Relaxed structures from a DFT study of interstitial F at the (211) twin boundary in C11b MoSi2

They can include metastable forms and reference structures, such as a clean host or a free molecule. Learned potentials proposed many of the starting structures, and made any amorphous part.

A periodic cell (FMo54Si108), relaxed in r2SCAN with the first 27 atoms held:
163
Lattice="9.3072 3.9741 0 -2.8638 7.9482 0 0 0 25.7905" pbc="T T T"
Si 2.416 1.408 0
Mo 4.375 2.888 0
Si -0.39 4.099 0
Si 6.769 4.099 0
Si 4.564 5.382 0
Mo -0.637 6.862 0
Mo 6.523 6.862 0
Si 1.757 8.073 0
Si 6.712 9.357 0
Si 1.405 5.664 1.226
Si 8.564 5.664 1.226
Si 3.553 9.638 1.226
Mo 1.447 3.079 1.564
Mo 3.594 7.053 1.564
Mo 5.742 11.027 1.564
Si 3.587 4.451 1.991
Si -1.425 8.425 1.991
Si 5.735 8.425 1.991
Si 3.587 4.451 23.8
Si -1.425 8.425 23.8
Si 5.735 8.425 23.8
Mo 1.447 3.079 24.226
Mo 3.594 7.053 24.226
Mo 5.742 11.027 24.226
Si 1.405 5.664 24.564
Si 8.564 5.664 24.564
Si 3.553 9.638 24.564
Si 3.629 1.919 2.428
Si -1.384 5.894 2.433
Si 5.777 5.895 2.43
Mo 5.738 3.324 2.939
Mo 0.724 7.296 2.938
Mo 7.884 7.297 2.941
Si 0.71 4.712 3.418
Si 7.872 4.714 3.42
Si 2.86 8.687 3.413
Si 0.745 2.184 3.84
Si 2.896 6.157 3.834
Si 5.044 10.134 3.839
Mo 2.893 3.578 4.321
Mo -2.12 7.553 4.327
Mo 5.041 7.554 4.322
Si 5.043 4.992 4.808
Si 0.027 8.961 4.81
Si 7.186 8.963 4.819
Si 5.06 2.453 5.231
Si 0.043 6.423 5.238
Si 7.204 6.427 5.246
Mo 0.042 3.843 5.745
Mo 2.194 7.817 5.735
Mo 7.207 3.848 5.751
Si 0.043 1.265 6.207
Si 2.194 5.235 6.191
Si 4.345 9.215 6.2
Si 2.197 2.701 6.657
Si 4.351 6.682 6.66
Si 6.493 10.655 6.675
Mo 4.353 4.104 7.122
Mo -0.662 8.075 7.134
Mo 6.49 8.076 7.14
Si -0.669 5.487 7.625
Si 6.494 5.498 7.634
Si 1.499 9.467 7.577
Si 1.503 6.925 8.033
Si -0.655 2.958 8.072
Si 6.514 2.961 8.06
Mo 1.51 4.348 8.536
Mo 3.644 8.342 8.547
Mo 8.663 4.372 8.583
Si 1.492 1.788 9.029
Si 3.656 5.766 9.016
Si 5.782 9.734 9.05
Si 3.69 3.24 9.397
Si -1.37 7.179 9.444
Si 5.829 7.21 9.476
Mo -1.347 4.63 9.93
Mo 5.807 4.619 9.945
Mo 0.799 8.564 9.919
Si 0.806 5.961 10.354
Si 2.924 9.998 10.428
Si 7.906 6.031 10.474
Si 0.795 3.489 10.923
Si 7.957 3.504 10.918
Si 2.968 7.447 10.876
Mo 2.945 4.881 11.283
Mo 5.062 8.842 11.335
Mo 0.849 0.905 11.367
Si 3.067 2.336 11.553
Si 5.135 6.282 11.681
Si -2.098 6.223 11.756
Si 0.007 7.536 12.062
Si 4.809 3.909 12.842
Mo -0.022 5.066 12.848
Mo 2.1 8.984 12.82
Si -0.239 2.567 12.895
Mo 7.085 5.069 12.897
Si 2.016 6.489 12.903
Si 4.054 10.512 12.885
Si 6.852 7.813 13.043
Si 2.619 1.26 13.714
F 2.512 2.953 13.86
Si -2.252 6.29 14.126
Si 4.961 6.264 14.145
Mo 2.828 4.903 14.467
Mo 4.904 8.83 14.491
Mo 0.427 0.857 14.56
Si 7.748 3.453 14.947
Si 2.793 7.464 14.944
Si 0.471 3.487 14.999
Si 0.605 6.041 15.305
Si 2.714 10.003 15.326
Si 7.715 6.027 15.405
Mo -1.538 4.631 15.854
Mo 5.657 4.615 15.858
Mo 0.663 8.568 15.912
Si -1.505 7.195 16.336
Si 3.545 3.201 16.397
Si 5.662 7.207 16.354
Si 1.356 1.787 16.733
Si 3.505 5.758 16.754
Si 5.629 9.736 16.779
Mo 1.362 4.36 17.221
Mo 8.504 4.358 17.291
Mo 3.511 8.342 17.263
Si -0.781 2.952 17.749
Si 6.379 2.951 17.742
Si 1.365 6.923 17.717
Si -0.786 5.497 18.164
Si 6.372 5.492 18.177
Si 1.373 9.464 18.196
Mo 4.236 4.102 18.669
Mo -0.778 8.074 18.664
Mo 6.385 8.075 18.669
Si 2.092 2.704 19.115
Si 4.241 6.683 19.125
Si 6.39 10.653 19.132
Si -0.052 1.263 19.593
Si 2.101 5.24 19.592
Si 4.245 9.215 19.597
Mo -0.037 3.846 20.048
Mo 7.11 3.842 20.069
Mo 2.105 7.813 20.058
Si -0.032 6.425 20.547
Si 4.981 2.45 20.558
Si 7.129 6.423 20.552
Si 4.973 4.99 20.981
Si -0.042 8.963 20.97
Si 7.12 8.963 20.974
Mo 2.836 3.579 21.469
Mo -2.176 7.553 21.473
Mo 4.983 7.553 21.472
Si 0.7 2.184 21.953
Si 2.847 6.157 21.954
Si 4.994 10.131 21.956
Si 0.672 4.713 22.374
Si 7.83 4.713 22.377
Si 2.818 8.685 22.376
Mo 5.7 3.318 22.859
Mo 0.689 7.292 22.854
Mo 7.852 7.294 22.853
Si 3.601 1.917 23.349
Si -1.41 5.892 23.349
Si 5.75 5.893 23.351

A periodic cell (FMo54Si108), relaxed in r2SCAN with the first 27 atoms held:
163
Lattice="9.3072 3.9741 0 -2.8638 7.9482 0 0 0 25.7905" pbc="T T T"
Si 2.416 1.408 0
Mo 4.375 2.888 0
Si -0.39 4.099 0
Si 6.769 4.099 0
Si 4.564 5.382 0
Mo -0.637 6.862 0
Mo 6.523 6.862 0
Si 1.757 8.073 0
Si 6.712 9.357 0
Si 1.405 5.664 1.226
Si 8.564 5.664 1.226
Si 3.553 9.638 1.226
Mo 1.447 3.079 1.564
Mo 3.594 7.053 1.564
Mo 5.742 11.027 1.564
Si 3.587 4.451 1.991
Si -1.425 8.425 1.991
Si 5.735 8.425 1.991
Si 3.587 4.451 23.8
Si -1.425 8.425 23.8
Si 5.735 8.425 23.8
Mo 1.447 3.079 24.226
Mo 3.594 7.053 24.226
Mo 5.742 11.027 24.226
Si 1.405 5.664 24.564
Si 8.564 5.664 24.564
Si 3.553 9.638 24.564
Si 3.615 1.919 2.434
Si -1.397 5.893 2.434
Si 5.763 5.893 2.433
Mo 5.72 3.322 2.934
Mo 0.708 7.296 2.935
Mo 7.867 7.295 2.934
Si 0.691 4.713 3.414
Si 7.851 4.713 3.414
Si 2.839 8.687 3.413
Si 0.722 2.184 3.837
Si 2.871 6.158 3.836
Si 5.019 10.133 3.836
Mo 2.865 3.578 4.317
Mo -2.148 7.553 4.318
Mo 5.013 7.552 4.318
Si 5.007 4.99 4.811
Si -0.006 8.962 4.814
Si 7.153 8.964 4.814
Si 5.019 2.45 5.236
Si 0.006 6.423 5.236
Si 7.166 6.424 5.237
Mo -0.001 3.843 5.731
Mo 7.161 3.843 5.733
Mo 2.151 7.819 5.731
Si -0.004 1.264 6.197
Si 2.145 5.237 6.194
Si 4.295 9.214 6.19
Si 2.148 2.702 6.653
Si 4.296 6.68 6.658
Si 6.444 10.654 6.664
Mo 4.295 4.1 7.118
Mo -0.722 8.074 7.124
Mo 6.438 8.076 7.123
Si -0.729 5.494 7.617
Si 6.44 5.493 7.62
Si 1.419 9.472 7.615
Si -0.712 2.954 8.047
Si 6.447 2.953 8.045
Si 1.429 6.926 8.027
Mo 1.431 4.361 8.52
Mo 8.588 4.362 8.539
Mo 3.577 8.341 8.537
Si 1.41 1.792 9.02
Si 3.584 5.756 9.019
Si 5.725 9.735 9.026
Si 3.599 3.243 9.43
Si 5.738 7.207 9.444
Si -1.399 7.194 9.473
Mo -1.419 4.619 9.915
Mo 5.735 4.623 9.916
Mo 0.708 8.609 9.907
Si 0.712 5.971 10.359
Si 7.843 6.025 10.413
Si 2.836 10.001 10.443
Si 2.721 7.459 10.758
Si 0.702 3.494 10.917
Si 7.869 3.474 10.877
Mo 0.67 0.883 11.288
Mo 2.833 4.859 11.29
Mo 5.003 8.827 11.312
Si 2.94 2.367 11.613
Si -2.166 6.223 11.652
Si 5.201 6.256 11.661
Si -0.256 2.53 12.895
Si 4.689 3.831 12.896
Mo -0.118 4.953 12.895
Mo 7.101 5.043 12.895
Si 3.225 6.755 12.895
F 0.448 6.966 12.897
Si 6.897 7.821 12.895
Si -0.413 8.372 12.895
Mo 2.161 9.109 12.895
Si 4.057 10.521 12.895
Si -2.167 6.223 14.138
Si 5.201 6.256 14.128
Si 2.938 2.366 14.178
Mo 0.669 0.883 14.502
Mo 2.832 4.859 14.501
Mo 5.002 8.827 14.477
Si 0.701 3.494 14.873
Si 7.868 3.474 14.913
Si 2.72 7.459 15.032
Si 2.835 10.001 15.347
Si 0.712 5.971 15.432
Si 7.842 6.025 15.377
Mo -1.419 4.619 15.875
Mo 5.734 4.623 15.873
Mo 0.708 8.609 15.883
Si -1.4 7.194 16.317
Si 5.737 7.207 16.347
Si 3.599 3.243 16.36
Si 1.41 1.792 16.771
Si 3.583 5.756 16.771
Si 5.725 9.735 16.764
Mo 1.431 4.361 17.27
Mo 8.588 4.361 17.251
Mo 3.576 8.341 17.253
Si -0.712 2.954 17.744
Si 6.447 2.953 17.745
Si 1.429 6.926 17.763
Si -0.729 5.494 18.174
Si 6.439 5.493 18.171
Si 1.419 9.472 18.175
Mo 4.295 4.1 18.673
Mo -0.722 8.074 18.666
Mo 6.437 8.076 18.667
Si 2.148 2.702 19.137
Si 4.296 6.68 19.132
Si 6.444 10.654 19.127
Si -0.004 1.264 19.593
Si 2.145 5.237 19.597
Si 4.295 9.214 19.6
Mo -0.001 3.843 20.059
Mo 7.161 3.843 20.057
Mo 2.15 7.819 20.059
Si 5.019 2.45 20.555
Si 0.006 6.423 20.554
Si 7.166 6.424 20.553
Si 5.007 4.99 20.98
Si -0.007 8.962 20.977
Si 7.153 8.964 20.977
Mo 2.865 3.578 21.474
Mo -2.148 7.553 21.472
Mo 5.013 7.553 21.473
Si 0.722 2.184 21.954
Si 2.871 6.158 21.954
Si 5.019 10.132 21.954
Si 0.691 4.713 22.376
Si 7.851 4.713 22.376
Si 2.839 8.687 22.377
Mo 5.72 3.322 22.856
Mo 0.708 7.296 22.855
Mo 7.867 7.296 22.856
Si 3.615 1.919 23.356
Si -1.396 5.893 23.356
Si 5.763 5.893 23.357

A periodic cell (FMo54Si108), relaxed in r2SCAN with the first 27 atoms held:
163
Lattice="9.3072 3.9741 0 -2.8638 7.9482 0 0 0 25.7905" pbc="T T T"
Si 2.416 1.408 0
Mo 4.375 2.888 0
Si -0.39 4.099 0
Si 6.769 4.099 0
Si 4.564 5.382 0
Mo -0.637 6.862 0
Mo 6.523 6.862 0
Si 1.757 8.073 0
Si 6.712 9.357 0
Si 1.405 5.664 1.226
Si 8.564 5.664 1.226
Si 3.553 9.638 1.226
Mo 1.447 3.079 1.564
Mo 3.594 7.053 1.564
Mo 5.742 11.027 1.564
Si 3.587 4.451 1.991
Si -1.425 8.425 1.991
Si 5.735 8.425 1.991
Si 3.587 4.451 23.8
Si -1.425 8.425 23.8
Si 5.735 8.425 23.8
Mo 1.447 3.079 24.226
Mo 3.594 7.053 24.226
Mo 5.742 11.027 24.226
Si 1.405 5.664 24.564
Si 8.564 5.664 24.564
Si 3.553 9.638 24.564
Si 3.615 1.916 2.435
Si -1.397 5.891 2.436
Si 5.763 5.89 2.435
Mo 5.718 3.318 2.936
Mo 0.707 7.292 2.937
Mo 7.866 7.292 2.937
Si 0.691 4.709 3.416
Si 7.851 4.709 3.416
Si 2.839 8.683 3.415
Si 0.723 2.179 3.838
Si 2.871 6.153 3.837
Si 5.019 10.127 3.837
Mo 2.865 3.573 4.321
Mo -2.148 7.546 4.32
Mo 5.012 7.547 4.32
Si 5.006 4.983 4.812
Si -0.007 8.956 4.816
Si 7.154 8.957 4.817
Si 5.019 2.442 5.236
Si 0.006 6.415 5.241
Si 7.166 6.417 5.24
Mo 0 3.835 5.735
Mo 7.159 3.834 5.735
Mo 2.149 7.809 5.735
Si -0.004 1.255 6.199
Si 2.144 5.228 6.198
Si 4.294 9.204 6.197
Si 2.144 2.693 6.664
Si 4.296 6.67 6.664
Si 6.442 10.643 6.666
Mo 4.298 4.09 7.125
Mo -0.724 8.063 7.124
Mo 6.439 8.061 7.128
Si -0.727 5.482 7.627
Si 6.437 5.481 7.612
Si 1.429 9.451 7.614
Si 1.434 6.916 8.049
Si -0.715 2.943 8.053
Si 6.447 2.943 8.054
Mo 1.429 4.348 8.537
Mo 8.576 4.35 8.538
Mo 3.587 8.322 8.54
Si 1.411 1.765 9.022
Si 3.57 5.749 9.016
Si 5.725 9.717 9.032
Si 3.588 3.207 9.416
Si -1.408 7.19 9.456
Si 5.756 7.189 9.454
Mo -1.423 4.605 9.926
Mo 0.732 8.577 9.901
Mo 5.721 4.596 9.961
Si 0.674 6.009 10.428
Si 7.846 6.007 10.439
Si 2.834 9.975 10.435
Si 0.715 3.469 10.889
Si 7.881 3.469 10.87
Si 2.859 7.446 10.859
Mo 0.673 0.855 11.292
Mo 2.851 4.864 11.273
Mo 5.007 8.824 11.315
Si 2.879 2.217 11.623
Si -2.1 6.254 11.657
Si 5.029 6.271 11.664
Si 4.822 3.798 12.429
Mo 2.171 9.006 12.837
Si -0.313 2.563 12.885
Mo 7.039 5.042 12.869
Mo -0.101 5.069 12.869
Si 1.892 6.514 12.87
Si -0.325 7.772 12.946
Si 6.831 7.823 12.889
Si 4.116 10.488 12.906
F 2.245 2.519 13.281
Si 5.069 6.234 14.139
Si -2.137 6.25 14.136
Si 3.73 2.596 14.241
Mo 0.597 0.833 14.462
Mo 2.881 4.952 14.513
Mo 5.016 8.828 14.484
Si 0.637 3.534 14.936
Si 7.877 3.509 14.901
Si 2.882 7.465 14.876
Si 0.695 6.044 15.339
Si 7.826 6.028 15.375
Si 2.954 9.979 15.432
Mo 0.727 8.614 15.836
Mo -1.423 4.632 15.867
Mo 5.74 4.622 15.88
Si -1.41 7.223 16.316
Si 5.758 7.207 16.34
Si 3.518 3.266 16.436
Si 1.416 1.788 16.692
Si 3.584 5.795 16.776
Si 5.727 9.746 16.77
Mo 1.425 4.388 17.252
Mo 8.591 4.375 17.264
Mo 3.587 8.351 17.258
Si -0.706 2.961 17.741
Si 1.433 6.952 17.72
Si 6.452 2.97 17.761
Si -0.734 5.513 18.164
Si 6.441 5.505 18.169
Si 1.429 9.473 18.166
Mo 4.295 4.113 18.675
Mo -0.716 8.088 18.651
Mo 6.441 8.086 18.666
Si 2.137 2.713 19.12
Si 4.301 6.687 19.137
Si 6.447 10.665 19.126
Si -0.002 1.273 19.586
Si 2.14 5.253 19.593
Si 4.299 9.221 19.596
Mo 0 3.853 20.053
Mo 7.161 3.851 20.062
Mo 2.151 7.826 20.052
Si 0.007 6.435 20.543
Si 5.018 2.456 20.553
Si 7.17 6.431 20.551
Si 5.009 4.996 20.985
Si -0.006 8.97 20.969
Si 7.155 8.971 20.974
Mo 2.865 3.584 21.468
Mo -2.146 7.56 21.468
Mo 5.014 7.559 21.474
Si 0.724 2.189 21.951
Si 2.871 6.163 21.952
Si 5.02 10.137 21.954
Si 0.691 4.718 22.372
Si 7.853 4.718 22.376
Si 2.839 8.691 22.374
Mo 5.72 3.324 22.856
Mo 0.708 7.299 22.853
Mo 7.868 7.3 22.855
Si 3.614 1.921 23.352
Si -1.396 5.896 23.353
Si 5.764 5.896 23.356

A periodic cell (FMo54Si108), relaxed in r2SCAN with the first 27 atoms held:
163
Lattice="9.3072 3.9741 0 -2.8638 7.9482 0 0 0 25.7905" pbc="T T T"
Si 2.416 1.408 0
Mo 4.375 2.888 0
Si -0.39 4.099 0
Si 6.769 4.099 0
Si 4.564 5.382 0
Mo -0.637 6.862 0
Mo 6.523 6.862 0
Si 1.757 8.073 0
Si 6.712 9.357 0
Si 1.405 5.664 1.226
Si 8.564 5.664 1.226
Si 3.553 9.638 1.226
Mo 1.447 3.079 1.564
Mo 3.594 7.053 1.564
Mo 5.742 11.027 1.564
Si 3.587 4.451 1.991
Si -1.425 8.425 1.991
Si 5.735 8.425 1.991
Si 3.587 4.451 23.8
Si -1.425 8.425 23.8
Si 5.735 8.425 23.8
Mo 1.447 3.079 24.226
Mo 3.594 7.053 24.226
Mo 5.742 11.027 24.226
Si 1.405 5.664 24.564
Si 8.564 5.664 24.564
Si 3.553 9.638 24.564
Si 3.626 1.92 2.435
Si -1.386 5.895 2.436
Si 5.774 5.895 2.435
Mo 5.734 3.324 2.938
Mo 0.722 7.297 2.939
Mo 7.883 7.298 2.941
Si 0.709 4.714 3.42
Si 7.869 4.715 3.419
Si 2.856 8.688 3.418
Si 0.744 2.185 3.842
Si 2.891 6.16 3.84
Si 5.04 10.134 3.841
Mo 2.887 3.579 4.322
Mo -2.124 7.554 4.324
Mo 5.037 7.556 4.321
Si 5.035 4.991 4.817
Si 0.022 8.964 4.82
Si 7.183 8.967 4.82
Si 5.05 2.452 5.241
Si 0.038 6.425 5.246
Si 7.199 6.428 5.244
Mo 7.197 3.848 5.742
Mo 2.185 7.818 5.74
Mo 0.042 3.846 5.752
Si 0.038 1.265 6.206
Si 2.189 5.238 6.197
Si 4.333 9.218 6.201
Si 2.193 2.708 6.673
Si 4.341 6.685 6.661
Si 6.487 10.659 6.676
Mo 4.332 4.103 7.125
Mo -0.674 8.071 7.131
Mo 6.487 8.081 7.129
Si -0.675 5.499 7.641
Si 6.484 5.5 7.622
Si 1.477 9.47 7.625
Si -0.667 2.957 8.055
Si 6.495 2.961 8.053
Si 1.494 6.921 8.054
Mo 3.637 8.347 8.54
Mo 1.5 4.362 8.585
Mo 8.649 4.37 8.562
Si 1.516 1.763 9.029
Si 3.65 5.779 9.005
Si 5.76 9.752 9.031
Si 5.803 7.228 9.445
Si 3.666 3.222 9.476
Si -1.354 7.211 9.486
Mo -1.378 4.634 9.932
Mo 5.802 4.629 9.906
Mo 0.799 8.563 9.896
Si 2.886 9.992 10.422
Si 0.764 6.035 10.454
Si 7.82 5.993 10.466
Si 0.563 3.343 10.714
Si 7.921 3.494 10.914
Si 2.949 7.453 10.901
Mo 3.119 4.907 11.293
Mo 5.044 8.859 11.31
Mo 0.753 0.925 11.354
Si 5.151 6.281 11.639
Si 3.11 2.172 11.655
Si -2.09 6.265 11.673
F 1.463 3.953 12.108
Si 1.82 6.496 12.821
Si -0.405 2.571 12.934
Mo 7.04 5.03 12.91
Mo 2.088 8.985 12.914
Si 4.022 10.491 12.868
Mo -0.321 5.14 13.033
Si 6.749 7.844 12.958
Si 4.694 3.795 13.069
Si -0.361 7.804 13.075
Si 2.789 2.272 14.126
Si 4.954 6.249 14.123
Si -2.227 6.273 14.191
Mo 0.614 0.903 14.5
Mo 2.804 4.878 14.508
Mo 4.925 8.835 14.478
Si 0.621 3.508 14.92
Si 7.799 3.482 14.912
Si 2.782 7.442 14.892
Si 0.608 6.03 15.346
Si 7.773 6.025 15.379
Si 2.764 9.985 15.351
Mo 5.669 4.61 15.832
Mo 0.66 8.598 15.847
Mo -1.5 4.622 15.894
Si 3.538 3.22 16.339
Si 5.684 7.197 16.334
Si -1.477 7.207 16.357
Si 1.359 1.788 16.763
Si 3.513 5.755 16.757
Si 5.653 9.728 16.768
Mo 3.521 8.332 17.244
Mo 1.373 4.361 17.251
Mo 8.525 4.361 17.253
Si -0.766 2.955 17.745
Si 6.394 2.951 17.734
Si 1.383 6.926 17.732
Si -0.773 5.494 18.174
Si 6.384 5.49 18.165
Si 1.377 9.464 18.164
Mo 4.25 4.097 18.658
Mo -0.762 8.075 18.664
Mo 6.39 8.069 18.667
Si 2.107 2.704 19.122
Si 4.253 6.676 19.121
Si 6.401 10.65 19.126
Si -0.041 1.262 19.591
Si 2.108 5.237 19.588
Si 4.253 9.21 19.587
Mo -0.033 3.842 20.055
Mo 7.125 3.84 20.053
Mo 2.114 7.815 20.052
Si 4.988 2.447 20.548
Si -0.023 6.422 20.549
Si 7.135 6.421 20.548
Si 4.978 4.987 20.971
Si -0.033 8.963 20.973
Si 7.125 8.961 20.972
Mo 2.841 3.578 21.468
Mo -2.17 7.551 21.469
Mo 4.988 7.55 21.469
Si 0.704 2.182 21.952
Si 2.851 6.157 21.951
Si 4.999 10.13 21.951
Si 0.675 4.712 22.374
Si 7.834 4.711 22.373
Si 2.823 8.686 22.373
Mo 5.704 3.318 22.852
Mo 0.694 7.293 22.853
Mo 7.853 7.292 22.852
Si 3.604 1.918 23.349
Si -1.407 5.892 23.349
Si 5.751 5.891 23.349

A periodic cell (FMo54Si108), relaxed in r2SCAN with the first 27 atoms held:
163
Lattice="9.3072 3.9741 0 -2.8638 7.9482 0 0 0 25.7905" pbc="T T T"
Si 2.416 1.408 0
Mo 4.375 2.888 0
Si -0.39 4.099 0
Si 6.769 4.099 0
Si 4.564 5.382 0
Mo -0.637 6.862 0
Mo 6.523 6.862 0
Si 1.757 8.073 0
Si 6.712 9.357 0
Si 1.405 5.664 1.226
Si 8.564 5.664 1.226
Si 3.553 9.638 1.226
Mo 1.447 3.079 1.564
Mo 3.594 7.053 1.564
Mo 5.742 11.027 1.564
Si 3.587 4.451 1.991
Si -1.425 8.425 1.991
Si 5.735 8.425 1.991
Si 3.587 4.451 23.8
Si -1.425 8.425 23.8
Si 5.735 8.425 23.8
Mo 1.447 3.079 24.226
Mo 3.594 7.053 24.226
Mo 5.742 11.027 24.226
Si 1.405 5.664 24.564
Si 8.564 5.664 24.564
Si 3.553 9.638 24.564
Si 3.613 1.919 2.437
Si -1.399 5.893 2.438
Si 5.762 5.894 2.436
Mo 5.718 3.323 2.936
Mo 0.705 7.295 2.936
Mo 7.865 7.295 2.938
Si 0.689 4.713 3.416
Si 7.849 4.714 3.416
Si 2.838 8.688 3.414
Si 0.72 2.184 3.839
Si 2.868 6.159 3.837
Si 5.017 10.133 3.838
Mo 2.861 3.58 4.319
Mo -2.152 7.553 4.321
Mo 5.01 7.555 4.321
Si 5.003 4.993 4.811
Si -0.009 8.963 4.815
Si 7.149 8.964 4.818
Si 5.016 2.452 5.235
Si 0.002 6.425 5.24
Si 7.163 6.426 5.243
Mo -0.004 3.844 5.74
Mo 7.158 3.846 5.74
Mo 2.145 7.819 5.731
Si -0.01 1.265 6.204
Si 2.141 5.239 6.198
Si 4.288 9.214 6.2
Si 2.142 2.706 6.659
Si 4.29 6.683 6.664
Si 6.439 10.655 6.666
Mo 4.29 4.108 7.117
Mo -0.732 8.074 7.122
Mo 6.435 8.078 7.132
Si -0.735 5.496 7.627
Si 6.427 5.498 7.625
Si 1.423 9.479 7.607
Si 6.442 2.957 8.047
Si 1.43 6.926 8.034
Si -0.724 2.955 8.055
Mo 1.418 4.366 8.544
Mo 3.572 8.338 8.541
Mo 8.579 4.371 8.561
Si 1.414 1.788 9.018
Si 3.565 5.764 9.028
Si 5.704 9.731 9.036
Si 3.603 3.237 9.419
Si -1.433 7.192 9.451
Si 5.732 7.2 9.455
Mo 0.729 8.638 9.847
Mo -1.438 4.626 9.939
Mo 5.733 4.63 9.93
Si 0.695 5.999 10.392
Si 7.818 6.041 10.447
Si 2.814 10.005 10.422
Si 0.695 3.474 10.904
Si 7.833 3.498 10.884
Si 2.802 7.48 10.878
Mo 0.671 0.883 11.303
Mo 2.85 4.849 11.303
Mo 4.942 8.804 11.312
Si 2.932 2.349 11.62
Si 5.017 6.244 11.66
Si 7.01 10.122 11.674
F -0.468 7.798 12.067
Si -0.241 2.541 12.919
Si 4.69 3.829 12.896
Mo 7.067 5.059 12.903
Si 1.952 6.495 12.872
Si 6.84 7.788 12.892
Mo 2.11 9.039 12.939
Si 4.036 10.507 12.899
Mo -0.053 5.005 12.958
Si -0.08 7.632 13.697
Si 2.846 2.273 14.065
Si 5.055 6.246 14.118
Si -2.137 6.267 14.081
Mo 0.688 0.898 14.539
Mo 2.86 4.849 14.476
Mo 5.013 8.843 14.465
Si 0.709 3.481 14.914
Si 7.873 3.492 14.901
Si 2.901 7.451 14.9
Si 2.84 10 15.348
Si 0.723 5.971 15.412
Si 7.828 6.032 15.367
Mo 0.726 8.584 15.845
Mo -1.422 4.633 15.862
Mo 5.738 4.621 15.857
Si 3.606 3.221 16.32
Si 5.753 7.206 16.327
Si -1.441 7.183 16.375
Si 1.428 1.79 16.786
Si 3.585 5.751 16.76
Si 5.718 9.733 16.757
Mo 3.579 8.339 17.235
Mo 1.446 4.355 17.257
Mo 8.589 4.365 17.252
Si -0.711 2.956 17.734
Si 6.451 2.956 17.733
Si 1.445 6.929 17.746
Si -0.718 5.486 18.173
Si 6.436 5.494 18.164
Si 1.44 9.47 18.196
Mo 4.298 4.098 18.657
Mo -0.707 8.075 18.661
Mo 6.44 8.074 18.657
Si 2.154 2.704 19.132
Si 4.301 6.678 19.124
Si 6.445 10.652 19.127
Si -0.001 1.265 19.592
Si 2.152 5.236 19.595
Si 4.298 9.213 19.589
Mo 0.004 3.843 20.053
Mo 7.163 3.843 20.051
Mo 2.155 7.816 20.051
Si 7.169 6.424 20.548
Si 5.024 2.451 20.554
Si 0.012 6.422 20.554
Si 5.009 4.989 20.973
Si -0.003 8.962 20.98
Si 7.156 8.962 20.974
Mo 2.868 3.578 21.47
Mo -2.144 7.553 21.466
Mo 5.014 7.552 21.467
Si 0.724 2.183 21.953
Si 2.875 6.157 21.955
Si 5.02 10.132 21.952
Si 0.692 4.712 22.375
Si 7.852 4.713 22.373
Si 2.842 8.686 22.375
Mo 5.72 3.321 22.853
Mo 0.709 7.295 22.852
Mo 7.867 7.295 22.852
Si 3.617 1.919 23.357
Si -1.396 5.893 23.355
Si 5.764 5.893 23.354
